Relaxed point defects in Ag2HgSiSeS3 (Cm)

Each is one defect in a periodic cell, named by the atoms that it adds and removes. Nearby atoms may have rearranged, and its site needn't be the most stable one. Unless it was free, the lattice is the bulk crystal's, which may come from another functional.

One S vacancy (Ag12Hg6S17Se6Si6, charge +2), relaxed in r2SCAN:
47
Lattice="8.0007 -3.9468 -5.8013 -8.0823 3.9468 -5.8618 8.0415 7.8936 0.0302" pbc="T T T"
S 6.084 6.239 -10.118
Hg 5.873 4.078 -8.758
Si 5.911 7.921 -8.816
Hg 1.693 -0.567 -8.445
Si 1.882 4.535 -8.441
S 4.075 0.009 -7.61
S 8.184 3.898 -7.571
S 0.084 3.961 -7.646
S 4.143 7.847 -7.634
Se -0.398 7.846 -7.392
Se 7.563 0.081 -7.305
Se -4.553 3.826 -7.322
Se 3.646 3.86 -7.302
Se 11.624 3.943 -7.319
Se 7.591 8.022 -7.227
Ag 7.374 -2.319 -6.321
Ag -3.435 5.933 -6.292
Ag 8.192 5.75 -5.876
Ag 4.335 -1.768 -5.824
Ag 12.237 1.828 -5.783
Ag -0.09 5.699 -5.756
Ag 4.098 6.104 -5.789
Ag 4.162 9.503 -5.781
Ag 0.12 9.998 -5.84
Ag 4.083 1.617 -5.729
Ag 8.169 2.222 -5.702
Ag 0.103 2.351 -5.732
S 6.108 5.643 -4.359
S 10.167 6.269 -4.411
S 2.04 1.758 -4.266
S -1.997 2.275 -4.317
S 6.049 2.266 -4.327
S -2.124 5.724 -4.253
S 1.991 6.097 -4.337
S 2.053 9.48 -4.339
S 6.182 -2.157 -4.183
S 10.154 1.768 -4.247
Si 1.884 0.01 -3.068
Hg 5.623 0.136 -2.993
Si -2.169 3.967 -3.037
Si 5.932 3.982 -3.036
Si 1.9 7.782 -3.04
Hg 5.753 7.855 -3.02
Hg 1.795 3.946 -2.874
Hg 9.856 4.269 -2.898
S 8.163 7.684 -1.883
S 4.212 3.999 -1.775

One S vacancy (Ag12Hg6S17Se6Si6, charge -2), loosely relaxed in r2SCAN:
47
Lattice="8.0007 -3.9468 -5.8013 -8.0823 3.9468 -5.8618 8.0415 7.8936 0.0302" pbc="T T T"
S 1.974 2.139 -10.078
S 5.925 6.269 -10.075
Si 1.89 3.87 -8.907
Hg 5.868 3.952 -8.841
Si 5.706 7.984 -8.8
Si 5.933 0.188 -8.689
Hg 1.96 -0.383 -7.808
S 0.139 3.93 -7.67
S 8.22 3.932 -7.564
S 3.969 7.881 -7.549
Se 3.646 3.725 -7.365
Se -4.442 3.934 -7.351
Se 11.696 4.002 -7.363
Se 7.813 -0.014 -7.334
Ag 4.163 1.051 -7.264
Se -0.452 7.956 -7.294
Se 7.295 8.122 -7.236
Ag 3.804 -1.522 -6.08
Ag 0.274 5.692 -5.918
Ag 8.056 5.88 -5.947
Ag 4.105 5.973 -5.886
Ag 12.083 1.85 -5.822
Ag 8.043 2.112 -5.757
Ag 0.025 10.198 -5.754
Ag 0.195 2.332 -5.684
Ag -3.933 6.077 -5.688
Ag 4.081 9.664 -5.696
Ag 8.002 -2.13 -5.594
S 5.768 -2.191 -4.352
S 2.216 1.613 -4.376
S -1.797 5.705 -4.394
S 5.939 2.318 -4.344
S -1.973 2.418 -4.272
S 6.051 5.682 -4.267
S 1.971 9.589 -4.279
S 10.074 1.698 -4.242
S 2.102 6.099 -4.245
S 9.954 6.171 -4.218
Si 1.927 7.87 -3.072
Si 1.9 0.014 -3.005
Hg 5.801 0.101 -3.014
Si 5.95 3.956 -2.993
Hg 5.907 8.02 -3.029
Hg 1.99 3.728 -2.905
Hg 9.797 3.942 -2.865
S 0.177 0.104 -1.746
S 4.269 3.919 -1.684

One S vacancy (Ag12Hg6S17Se6Si6, charge -1, atomic moments summing to 0.7 μB), relaxed in r2SCAN:
47
Lattice="8.0007 -3.9468 -5.8013 -8.0823 3.9468 -5.8618 8.0415 7.8936 0.0302" pbc="T T T"
S 5.951 6.246 -10.091
S 1.956 2.13 -10.046
Si 1.883 3.869 -8.876
Hg 5.872 3.992 -8.766
Si 5.781 7.972 -8.83
Si 5.914 0.129 -8.739
Hg 2.015 -0.464 -8.037
S 0.132 3.948 -7.639
S 8.219 3.925 -7.533
S 4.077 7.87 -7.531
Se -4.44 3.951 -7.369
Se 7.731 -0.005 -7.307
Ag 4.155 1.054 -7.277
Se 3.636 3.721 -7.332
Se 11.689 4.016 -7.341
Se -0.427 7.964 -7.313
Se 7.47 8.109 -7.314
Ag 3.789 -1.499 -6.08
Ag 0.188 5.724 -5.883
Ag 8.061 5.887 -5.929
Ag 4.098 5.962 -5.863
Ag 12.09 1.839 -5.814
Ag 0.033 10.203 -5.785
Ag 8.061 2.122 -5.71
Ag 0.146 2.335 -5.677
Ag -3.992 6.083 -5.709
Ag 4.044 9.694 -5.74
Ag 8.009 -2.131 -5.591
S 5.779 -2.189 -4.355
S 2.191 1.651 -4.389
S 5.925 2.314 -4.352
S -1.881 5.704 -4.353
S -2.019 2.363 -4.271
S 6.051 5.681 -4.269
S 2.07 6.11 -4.251
S 1.964 9.585 -4.269
S 10.09 1.695 -4.219
S 9.973 6.188 -4.235
Si 1.906 0.039 -3.026
Hg 5.823 0.111 -2.998
Si 5.947 3.949 -3.001
Si 1.92 7.855 -3.04
Hg 5.926 7.955 -2.966
Hg 1.946 3.767 -2.903
Hg 9.863 3.942 -2.851
S 0.192 0.122 -1.747
S 4.256 3.932 -1.692

One Se vacancy (Ag12Hg6S18Se5Si6, charge +2), loosely relaxed in r2SCAN:
47
Lattice="8.0007 -3.9468 -5.8013 -8.0823 3.9468 -5.8618 8.0415 7.8936 0.0302" pbc="T T T"
S 1.902 2.238 -10.195
S 5.956 6.133 -10.149
Hg 2.431 0.002 -9.207
Si 5.4 7.889 -9.247
Si 1.821 3.914 -8.837
Hg 5.75 3.777 -8.674
S 0.063 3.747 -7.638
S 8.111 4.182 -7.619
S 4.152 7.88 -7.613
S 4.305 0.009 -7.523
Se 7.724 0.066 -7.331
Se -4.475 3.94 -7.32
Se 3.545 3.939 -7.327
Se 11.609 3.945 -7.314
Se -0.477 7.856 -7.3
Ag 8.05 -2.145 -5.909
Ag 8.13 2.339 -5.912
Ag 0.067 5.572 -5.924
Ag -0.005 10.067 -5.892
Ag 4.126 -1.812 -5.817
Ag 12.018 1.714 -5.779
Ag 4.174 1.816 -5.792
Ag -3.956 6.12 -5.799
Ag 3.999 6.091 -5.791
Ag 4.078 9.691 -5.809
Ag 0.179 2.54 -5.506
Ag 8.179 5.342 -5.45
S 1.958 9.613 -4.373
S 2.125 1.675 -4.298
S 9.988 1.674 -4.262
S -1.993 2.222 -4.311
S 6.121 2.267 -4.3
S -1.961 5.63 -4.343
S 5.997 5.665 -4.297
S 1.944 6.252 -4.321
S 6.092 -2.191 -4.247
S 10.151 6.164 -4.238
Si 1.903 -0.01 -3.008
Si -2.002 3.94 -3.029
Hg 1.908 3.968 -2.973
Si 5.917 3.959 -3.003
Si 1.876 7.935 -3.011
Hg 9.738 3.92 -2.912
Hg 5.824 7.881 -2.916
Hg 5.774 0.193 -2.839
S 0.148 -0.01 -1.818
S 4.193 3.914 -1.761

One Se vacancy (Ag12Hg6S18Se5Si6, charge -2), relaxed in r2SCAN:
47
Lattice="8.0007 -3.9468 -5.8013 -8.0823 3.9468 -5.8618 8.0415 7.8936 0.0302" pbc="T T T"
S 5.898 6.207 -10.256
S 1.984 2.116 -10.034
Si 1.844 3.872 -8.925
Hg 5.719 4.025 -8.911
Si 6.076 7.932 -8.858
Hg 1.891 7.779 -8.485
S 4.094 0.038 -7.943
S 0.086 3.846 -7.676
S 8.152 4.002 -7.657
S 4.252 7.922 -7.61
Se 7.644 -0.059 -7.361
Hg 0.587 -0.041 -7.414
Se 3.575 3.94 -7.372
Se 11.644 3.942 -7.387
Se -0.481 7.966 -7.363
Se -4.381 3.964 -7.324
Ag 3.988 -1.559 -6.067
Ag 4.157 1.584 -5.999
Ag 0.106 5.707 -6.004
Ag 11.987 1.752 -5.851
Ag 8.085 2.186 -5.908
Ag 4.143 6.147 -5.859
Ag 0.331 2.285 -5.75
Ag 8.142 -2.248 -5.678
Ag 8.359 5.555 -5.704
Ag -4.004 6.168 -5.745
Ag 4.045 9.616 -5.74
Ag 0.103 10.176 -5.72
S 5.892 -2.254 -4.504
S -1.874 2.25 -4.429
S 6.115 5.649 -4.358
S -1.881 5.685 -4.387
S 2.023 6.214 -4.38
S 9.986 1.697 -4.267
S 6.045 2.216 -4.334
S 2.224 1.71 -4.243
S 10.221 6.143 -4.156
S 2.03 9.714 -4.22
Hg 5.776 -0.141 -3.075
Si 5.934 3.936 -3.073
Si -2.071 3.962 -3.112
Si 1.901 7.958 -3.115
Si 1.984 -0.007 -2.996
Hg 1.84 4.039 -2.959
Hg 5.884 7.943 -2.957
S 0.213 0.015 -1.801
S 4.203 3.91 -1.827

One Se vacancy (Ag12Hg6S18Se5Si6, charge -1, atomic moments summing to 0.6 μB), relaxed in r2SCAN:
47
Lattice="8.0007 -3.9468 -5.8013 -8.0823 3.9468 -5.8618 8.0415 7.8936 0.0302" pbc="T T T"
S 5.918 6.161 -10.243
S 1.992 2.119 -10.029
Si 5.862 7.897 -8.987
Si 1.877 3.875 -8.926
Hg 5.757 3.916 -8.827
Hg 1.853 7.841 -8.697
S 4.099 0.038 -7.892
S 0.125 3.855 -7.661
S 8.174 4.036 -7.653
S 4.214 7.939 -7.615
Se 7.681 -0.038 -7.365
Se 3.591 3.947 -7.359
Se 11.657 3.944 -7.362
Hg 7.935 7.887 -7.351
Se -0.403 7.951 -7.377
Se -4.378 3.947 -7.348
Ag 4.07 -1.588 -6.039
Ag 4.235 1.604 -5.975
Ag 0.134 5.703 -5.967
Ag 12.006 1.731 -5.888
Ag 8.133 2.211 -5.925
Ag 4.116 6.13 -5.863
Ag 8.197 -2.22 -5.746
Ag 0.307 2.299 -5.725
Ag 8.287 5.574 -5.693
Ag -3.996 6.12 -5.723
Ag 4.049 9.667 -5.721
Ag 0.133 10.145 -5.747
S 5.972 -2.232 -4.449
S -1.876 2.246 -4.401
S -1.874 5.66 -4.383
S 2.228 1.697 -4.292
S 10.028 1.705 -4.279
S 6.104 2.228 -4.338
S 6.095 5.658 -4.336
S 2.041 6.201 -4.346
S 10.212 6.168 -4.244
S 2.04 9.724 -4.215
Si 5.973 3.936 -3.057
Si -2.072 3.955 -3.079
Si 1.931 7.966 -3.114
Si 1.989 -0.005 -3.02
Hg 5.839 -0.042 -2.992
Hg 1.895 3.992 -2.95
Hg 5.882 7.946 -2.947
S 0.228 0.001 -1.82
S 4.254 3.861 -1.799

One Ag vacancy (Ag11Hg6S18Se6Si6, charge -1), relaxed in r2SCAN:
47
Lattice="8.0007 -3.9468 -5.8013 -8.0823 3.9468 -5.8618 8.0415 7.8936 0.0302" pbc="T T T"
S 1.812 2.305 -10.231
S 5.992 6.191 -10.128
Hg 1.76 0.139 -8.854
Si 1.878 3.926 -8.87
Si 5.888 7.925 -8.86
Hg 5.842 3.973 -8.753
S 4.122 -0.011 -7.625
S 8.204 3.907 -7.554
S 0.158 3.973 -7.601
S 4.156 7.898 -7.603
Se -4.404 3.967 -7.435
Se -0.427 7.911 -7.364
Se 7.568 -0.212 -7.294
Se 3.616 3.95 -7.346
Se 11.689 3.968 -7.346
Se 7.619 7.872 -7.334
Ag 8.102 1.988 -5.892
Ag 0.04 10.142 -5.891
Ag 4.18 -1.765 -5.781
Ag 4.114 1.741 -5.817
Ag 12.11 1.778 -5.808
Ag 0.044 2.173 -5.834
Ag 0.06 5.732 -5.812
Ag 8.091 5.709 -5.787
Ag -4.057 6.113 -5.785
Ag 4.074 6.131 -5.791
Ag 4.016 9.703 -5.828
S 6.193 -2.289 -4.365
S -2.042 2.262 -4.358
S 2.031 1.698 -4.34
S 10.059 1.716 -4.272
S 6.072 2.219 -4.286
S -2.018 5.665 -4.312
S 6.038 5.659 -4.27
S 2.014 6.17 -4.275
S 10.085 6.187 -4.294
S 1.968 9.617 -4.296
Hg 5.889 -0.129 -2.999
Si 1.887 0.004 -3.035
Si -2.115 3.946 -3.032
Si 5.919 3.931 -3.018
Si 1.92 7.903 -3.024
Hg 1.764 3.91 -2.874
Hg 9.869 3.948 -2.924
Hg 6.004 7.939 -2.835
S 4.185 3.919 -1.774
S 0.251 0.167 -1.706

One Hg vacancy (Ag12Hg5S18Se6Si6, charge -2), relaxed in r2SCAN:
47
Lattice="8.0007 -3.9468 -5.8013 -8.0823 3.9468 -5.8618 8.0415 7.8936 0.0302" pbc="T T T"
S 5.932 6.19 -10.118
S 1.971 2.198 -10.015
Si 1.868 3.942 -8.894
Si 5.938 7.903 -8.795
Hg 5.845 3.949 -8.739
S 4.073 -0.006 -7.776
S 8.201 3.908 -7.559
S 0.151 3.992 -7.599
S 4.18 7.946 -7.559
Se 7.843 7.905 -7.642
Se -4.425 3.955 -7.392
Se 3.605 3.965 -7.351
Se -0.414 7.958 -7.368
Se 7.649 -0.074 -7.319
Se 11.651 3.923 -7.325
Ag 0.032 1.987 -5.98
Ag 8.033 5.924 -5.95
Ag 4.028 -1.66 -5.916
Ag 4.074 1.655 -5.923
Ag 12.084 1.76 -5.798
Ag 8.066 2.106 -5.804
Ag 0.075 5.783 -5.841
Ag 4.089 6.124 -5.823
Ag 8.139 -2.23 -5.663
Ag -4.039 6.133 -5.729
Ag 4.015 9.675 -5.692
Ag 0.105 10.123 -5.707
S 5.939 -2.257 -4.331
S 2.013 1.692 -4.343
S 10.038 1.76 -4.258
S 5.996 2.24 -4.301
S -1.935 2.257 -4.347
S -1.961 5.649 -4.313
S 6.057 5.666 -4.293
S 2.032 6.139 -4.29
S 10.013 6.201 -4.304
S 2.009 9.642 -4.188
Si 1.91 7.903 -3.062
Si 1.912 0.002 -3.035
Si -2.123 3.942 -3.006
Si 5.936 3.95 -3.02
Hg 5.901 -0.056 -2.918
Hg 1.852 3.906 -2.942
Hg 9.929 3.988 -2.878
Hg 5.869 7.951 -2.919
S 0.197 0.002 -1.757
S 4.219 3.904 -1.755

One Si vacancy (Ag12Hg6S18Se6Si5, charge -4), loosely relaxed in r2SCAN:
47
Lattice="8.0007 -3.9468 -5.8013 -8.0823 3.9468 -5.8618 8.0415 7.8936 0.0302" pbc="T T T"
S 5.971 6.18 -10.152
S 2.009 2.209 -10.054
Hg 5.788 3.717 -9.067
Si 1.919 3.933 -8.852
Si 5.868 7.897 -8.907
Hg 1.986 -0.056 -8.233
S 4.138 7.891 -7.657
S 4.276 0.021 -7.6
S 8.182 3.889 -7.59
S 0.187 3.978 -7.595
Se 7.401 -0.042 -7.434
Se -4.442 3.908 -7.392
Se 3.659 3.959 -7.369
Se 11.686 3.972 -7.351
Se -0.42 7.889 -7.384
Se 7.561 7.897 -7.362
Ag 12.093 1.811 -5.862
Ag 8.161 1.871 -5.904
Ag 8.082 5.691 -5.868
Ag 8.237 -1.878 -5.846
Ag 4.036 -1.614 -5.805
Ag 3.986 1.606 -5.769
Ag 0.002 2.192 -5.783
Ag -3.91 6.145 -5.844
Ag 4.052 6.115 -5.83
Ag 4.11 9.59 -5.765
Ag 0.088 10.077 -5.818
Ag 0.015 5.717 -5.724
S -2.028 2.311 -4.418
S -2.036 5.565 -4.407
S 6.046 -2.244 -4.334
S 10.081 1.715 -4.269
S 6.052 2.241 -4.325
S 6.051 5.654 -4.299
S 2.054 6.164 -4.27
S 10.01 6.195 -4.271
S 1.996 9.608 -4.257
S 1.999 1.737 -4.228
Hg 5.808 8.123 -3.224
Si 5.943 3.936 -3.055
Si 1.869 0.02 -3.003
Si 1.911 7.885 -3.023
Hg 5.898 -0.004 -2.878
Hg 9.858 3.957 -2.943
Hg 1.71 4 -2.562
S 4.212 3.938 -1.817
S 0.172 0.02 -1.747

One Si vacancy (Ag12Hg6S18Se6Si5, charge -3, atomic moments summing to 0.8 μB), loosely relaxed in r2SCAN:
47
Lattice="8.0007 -3.9468 -5.8013 -8.0823 3.9468 -5.8618 8.0415 7.8936 0.0302" pbc="T T T"
S 2.011 2.229 -10.088
S 5.986 6.194 -10.147
Hg 5.812 3.773 -9.046
Si 1.92 3.948 -8.854
Si 5.88 7.907 -8.893
Hg 1.992 -0.028 -8.292
S 4.3 -0.012 -7.647
S 8.176 3.887 -7.569
S 0.184 3.978 -7.603
S 4.147 7.906 -7.646
Se 7.448 -0.078 -7.453
Se -4.437 3.913 -7.389
Se 3.66 3.939 -7.372
Se 11.679 3.992 -7.351
Se -0.423 7.889 -7.39
Se 7.586 7.91 -7.356
Ag 8.155 1.849 -5.911
Ag 12.111 1.84 -5.856
Ag 8.074 5.696 -5.857
Ag 8.219 -1.958 -5.849
Ag 4.042 -1.599 -5.813
Ag 3.939 1.539 -5.81
Ag -0.021 2.201 -5.779
Ag -3.879 6.085 -5.78
Ag 4.039 6.119 -5.844
Ag 0.093 10.095 -5.845
Ag -0.032 5.713 -5.719
Ag 4.092 9.593 -5.74
S -2.029 2.303 -4.402
S 6.046 -2.233 -4.331
S 10.074 1.723 -4.279
S 6.025 2.238 -4.344
S -2.013 5.56 -4.306
S 6.028 5.645 -4.303
S 2.031 6.172 -4.273
S 10.01 6.203 -4.268
S 1.976 9.616 -4.258
S 1.996 1.753 -4.235
Hg 5.807 8.086 -3.229
Si 5.93 3.926 -3.056
Si 1.878 0.031 -3.012
Si 1.896 7.895 -3.016
Hg 5.893 0.012 -2.892
Hg 9.865 3.957 -2.936
Hg 1.77 4.036 -2.575
S 0.162 0.03 -1.766
S 4.231 3.913 -1.763

One interstitial S atom (Ag12Hg6S19Se6Si6, charge -2), loosely relaxed in r2SCAN:
49
Lattice="8.0007 -3.9468 -5.8013 -8.0823 3.9468 -5.8618 8.0415 7.8936 0.0302" pbc="T T T"
S 1.887 2.246 -10.141
S 6.024 6.387 -10.143
Hg 5.758 3.751 -8.887
Si 9.356 3.882 -8.95
Si 1.855 3.958 -8.89
Si 5.897 8.064 -8.909
Hg 1.783 -0.108 -8.771
S 4.146 -0.047 -7.663
S 4.142 8.056 -7.691
S 0.197 4.117 -7.568
Se 7.508 0.137 -7.529
Se -0.431 7.799 -7.468
Se -0.427 0.187 -7.395
Se 3.673 3.906 -7.425
Se -4.6 4.047 -7.217
S 8.149 4.206 -7.205
Se 11.368 3.975 -7.064
Ag 4.169 6.185 -6.051
Ag 8.059 -1.972 -5.987
Ag 12.287 1.745 -5.903
Ag 0.083 9.96 -5.859
Ag 4.268 -1.826 -5.848
Ag 4.036 1.709 -5.828
Ag 8.153 2.18 -5.775
Ag -0.1 2.321 -5.786
Ag 1.212 5.441 -5.783
Ag 4.175 9.634 -5.719
Ag 8.097 6.122 -5.614
Ag -3.897 6.557 -5.504
S -2.298 4.769 -4.978
S 6.02 2.195 -4.35
S 1.969 1.674 -4.324
S 10.15 1.685 -4.322
S 5.999 5.675 -4.289
S 10.162 6.268 -4.268
S -0.285 7.034 -4.305
S 2.019 9.578 -4.286
S 6.139 -1.969 -4.213
S -1.955 1.712 -4.105
S 2.646 6.202 -3.929
Si -2.234 3.649 -3.259
Hg 1.748 3.924 -3.052
Si 5.934 3.929 -3.082
Si 1.867 0.006 -2.96
Hg 9.816 3.993 -3.033
Hg 5.642 0.156 -2.771
Hg 5.582 7.599 -2.446
S 4.217 3.843 -1.812
S 0.137 -0.028 -1.732

One interstitial S atom (Ag12Hg6S19Se6Si6, charge -1, atomic moments summing to 0.8 μB), loosely relaxed in r2SCAN:
49
Lattice="8.0007 -3.9468 -5.8013 -8.0823 3.9468 -5.8618 8.0415 7.8936 0.0302" pbc="T T T"
S 1.976 2.237 -10.18
S 5.944 6.474 -10.214
Si 1.894 3.947 -8.909
Hg 5.877 3.956 -8.892
Si 9.512 3.959 -8.902
Si 5.848 8.072 -8.877
Hg 1.726 0.052 -8.735
S 4.134 -0.013 -7.643
S 0.199 4.076 -7.625
Se -0.461 7.755 -7.647
S 4.109 8.048 -7.632
Se 3.725 3.877 -7.481
Se 7.534 -0.038 -7.283
Se -4.521 4.012 -7.25
S 8.107 4.022 -7.261
Se 7.562 7.969 -7.324
Se 11.363 4.066 -7.155
Ag 12.247 1.819 -5.995
Ag 3.905 6.125 -6.043
Ag 8.095 -2.252 -5.864
Ag -0.06 2.287 -5.861
Ag 0.15 9.798 -5.855
Ag 4.246 -1.745 -5.824
Ag 3.896 1.723 -5.805
Ag 8.136 2.091 -5.703
Ag 0.9 5.395 -5.667
Ag -3.81 6.269 -5.656
Ag 4.228 9.706 -5.734
Ag 8.088 5.884 -5.619
S -1.897 5.142 -4.582
S -0.143 7.653 -4.61
S 5.933 2.212 -4.426
S 5.906 5.693 -4.38
S 10.182 1.665 -4.345
S 10.146 6.243 -4.277
S 6.122 -1.986 -4.204
S 1.902 1.654 -4.249
S 2.139 9.7 -4.224
S -1.931 1.874 -4.126
S 2.482 6.1 -3.901
Si 5.855 3.946 -3.17
Si -2.142 3.727 -3.085
Hg 9.878 3.947 -3.061
Si 1.861 -0.046 -2.936
Hg 5.704 0.174 -2.85
Hg 1.732 3.826 -2.846
Hg 5.538 7.651 -2.654
S 4.215 3.85 -1.788
S 8.158 7.709 -1.679

One interstitial Se atom (Ag12Hg6S18Se7Si6, charge -2), loosely relaxed in r2SCAN:
49
Lattice="8.0007 -3.9468 -5.8013 -8.0823 3.9468 -5.8618 8.0415 7.8936 0.0302" pbc="T T T"
S 2.011 2.217 -10.176
S 6.057 6.602 -10.189
Hg 5.874 3.866 -9.097
Si 1.925 3.969 -8.951
Si 5.804 8.164 -8.858
Hg 1.606 0.07 -8.71
S 0.225 4.129 -7.683
S 4.012 8.092 -7.704
S 4.137 -0.051 -7.61
Se 3.77 3.966 -7.564
Se -4.514 3.994 -7.29
S 8.087 4.007 -7.337
Se 7.483 8.092 -7.253
Se 7.531 -0.143 -7.24
Se 11.403 3.89 -7.072
Ag 3.754 6.208 -6.062
Ag 12.472 1.703 -5.951
Ag 3.835 1.822 -5.971
Ag 4.318 -1.891 -5.91
Ag 8.13 -2.405 -5.844
Ag 8.167 2.073 -5.78
Ag 0.031 2.418 -5.806
Ag 4.269 9.671 -5.784
Ag 8.055 5.902 -5.712
Ag -3.756 6.188 -5.704
Ag 0.708 5.368 -5.58
Ag 0.541 10.425 -5.499
Se -0.077 7.865 -4.86
S 5.894 2.218 -4.584
S 10.23 1.632 -4.456
S -1.878 5.098 -4.506
S 5.834 5.697 -4.517
S 10.155 6.303 -4.42
S 1.966 1.707 -4.258
S 6.128 -1.912 -4.198
S -1.903 1.825 -4.123
S 2.464 6.045 -3.875
S 2.446 9.726 -3.943
Si 5.855 3.937 -3.311
Hg 9.811 3.968 -3.269
Si 1.537 7.898 -3.135
Si 1.882 -0.041 -3.013
Si -2.157 3.651 -3.046
Hg 5.708 0.285 -2.914
Hg 1.772 3.812 -2.713
Hg 5.501 7.572 -2.699
Se 7.597 3.902 -1.961
S 4.279 3.802 -1.829
S 8.179 7.649 -1.792

One interstitial Se atom (Ag12Hg6S18Se7Si6, charge -1, atomic moments summing to 0.8 μB), loosely relaxed in r2SCAN:
49
Lattice="8.0007 -3.9468 -5.8013 -8.0823 3.9468 -5.8618 8.0415 7.8936 0.0302" pbc="T T T"
S 2.011 2.243 -10.177
S 5.915 6.509 -10.222
Si 1.919 3.97 -8.925
Si 5.848 8.111 -8.896
Hg 5.921 3.924 -8.822
Hg 1.757 0.111 -8.683
S 0.194 4.086 -7.678
S 4.094 8.09 -7.682
S 4.181 -0.091 -7.613
Se 3.716 3.94 -7.467
Se 7.585 -0.089 -7.283
Se -4.486 3.978 -7.335
S 8.204 3.969 -7.28
Se 11.487 3.959 -7.256
Se 7.553 7.987 -7.331
Ag 3.92 6.225 -6.059
Ag 12.237 1.746 -5.984
Ag 8.143 -2.339 -5.852
Ag 3.903 1.744 -5.93
Ag 0.058 2.319 -5.906
Ag 4.232 -1.871 -5.832
Ag -3.846 6.173 -5.794
Ag 4.249 9.702 -5.771
Ag 8.163 2.052 -5.72
Ag 8.103 5.877 -5.707
Ag 0.455 5.403 -5.566
Ag 0.254 10.325 -5.556
Se -0.112 7.864 -4.731
S 5.93 2.202 -4.528
S 5.906 5.674 -4.499
S 10.208 1.681 -4.361
S -1.968 5.268 -4.447
S 10.149 6.235 -4.351
S 6.148 -1.976 -4.251
S 1.971 1.676 -4.305
S -1.864 1.936 -4.218
S 2.294 9.753 -4.141
S 2.374 6.036 -4.045
Si 5.868 3.931 -3.276
Si -2.105 3.713 -3.067
Hg 9.833 3.964 -3.06
Si 1.643 7.897 -3.103
Si 1.897 -0.04 -3.026
Hg 5.757 0.2 -2.926
Hg 1.812 3.785 -2.786
Hg 5.639 7.652 -2.817
S 4.248 3.842 -1.852
Se 7.576 3.907 -1.854
S 8.184 7.732 -1.791

One interstitial Ag atom (Ag13Hg6S18Se6Si6, charge +1), loosely relaxed in r2SCAN:
49
Lattice="8.0007 -3.9468 -5.8013 -8.0823 3.9468 -5.8618 8.0415 7.8936 0.0302" pbc="T T T"
S 6.112 6.4 -10.299
S 1.88 2.234 -10.125
Si 5.928 8.047 -8.901
Hg 1.816 -0.045 -8.811
Ag 7.081 2.741 -8.81
Si 1.735 3.929 -8.846
Hg 5.157 4.757 -8.825
S 4.178 -0.086 -7.67
S 4.182 7.847 -7.696
S 0.058 3.992 -7.561
S 8.426 4.163 -7.492
Se 7.635 -0.036 -7.441
Se -0.415 7.897 -7.369
Se 7.649 7.97 -7.394
Se 3.441 3.804 -7.277
Se 11.82 3.887 -7.282
Se -4.436 3.953 -7.336
Ag 8.057 -2.18 -5.855
Ag 8.131 2.195 -5.932
Ag 4.052 6.075 -5.876
Ag -4.156 6.241 -5.866
Ag 4.197 9.606 -5.929
Ag 0.306 10 -5.854
Ag 4.095 -1.8 -5.848
Ag 4.25 1.553 -5.804
Ag 12.083 1.668 -5.757
Ag 0.163 2.194 -5.826
Ag 0.071 5.791 -5.754
Ag 8.074 5.962 -5.706
S -2.16 5.367 -4.536
S 2.126 1.66 -4.354
S -1.926 2.024 -4.373
S 6.011 5.61 -4.351
S 6.052 -2.079 -4.297
S 10.038 1.684 -4.265
S 6.139 2.226 -4.328
S 2.068 6.203 -4.272
S 10.112 6.178 -4.284
S 2.206 9.591 -4.315
Si -2.128 3.747 -3.152
Si 1.964 -0.016 -3.028
Hg 1.888 3.868 -3.007
Si 5.964 3.925 -3.049
Si 2.108 7.923 -2.983
Hg 5.823 0.098 -2.862
Hg 9.847 3.967 -2.946
Hg 5.978 7.768 -2.915
S 0.244 -0.036 -1.776
S 4.221 3.94 -1.826

One interstitial Hg atom (Ag12Hg7S18Se6Si6, charge +2), loosely relaxed in r2SCAN:
49
Lattice="8.0007 -3.9468 -5.8013 -8.0823 3.9468 -5.8618 8.0415 7.8936 0.0302" pbc="T T T"
S 1.783 2.256 -10.188
S 5.96 6.187 -10.148
Si 1.803 3.934 -8.874
Si 9.834 4.177 -8.886
Si 5.656 0.046 -8.802
Hg 1.604 0.14 -8.751
Hg 5.666 4.02 -8.801
Si 5.847 7.873 -8.836
Hg 1.906 7.736 -8.717
S 8.093 3.984 -7.701
S 3.937 0.006 -7.577
S 0.075 3.967 -7.635
Se -4.448 3.878 -7.475
S 4.162 7.88 -7.537
Se 11.565 3.955 -7.368
Se 3.512 3.857 -7.335
Se 7.523 7.848 -7.273
Se -0.297 7.885 -7.328
Se 7.364 0.166 -7.236
Ag 7.971 -2.19 -5.94
Ag 12.123 1.761 -5.851
Ag -0.096 2.187 -5.907
Ag 4.15 5.984 -5.897
Ag 4.026 -1.777 -5.823
Ag 4.236 1.752 -5.793
Ag 8.244 2.446 -5.768
Ag 8.043 5.62 -5.812
Ag -0.17 5.651 -5.823
Ag 4.095 9.706 -5.815
Ag 0.022 10.094 -5.807
Ag -4.174 5.847 -5.737
S 2.003 1.448 -4.466
S 1.886 6.494 -4.533
S 5.99 -2.297 -4.332
S 10.106 1.667 -4.311
S 6.161 2.202 -4.297
S -2.051 2.27 -4.25
S -2.151 5.673 -4.296
S 10.021 5.976 -4.306
S 2.02 9.809 -4.335
S 6.025 5.615 -4.25
Si 1.895 -0.229 -3.086
Hg 5.858 -0.096 -2.995
Si 6.115 3.884 -2.997
Hg 2.963 4.995 -3.035
Hg 0.857 2.89 -2.932
Hg 5.805 7.885 -2.929
S 0.154 -0.073 -1.849
S 4.416 3.731 -1.648
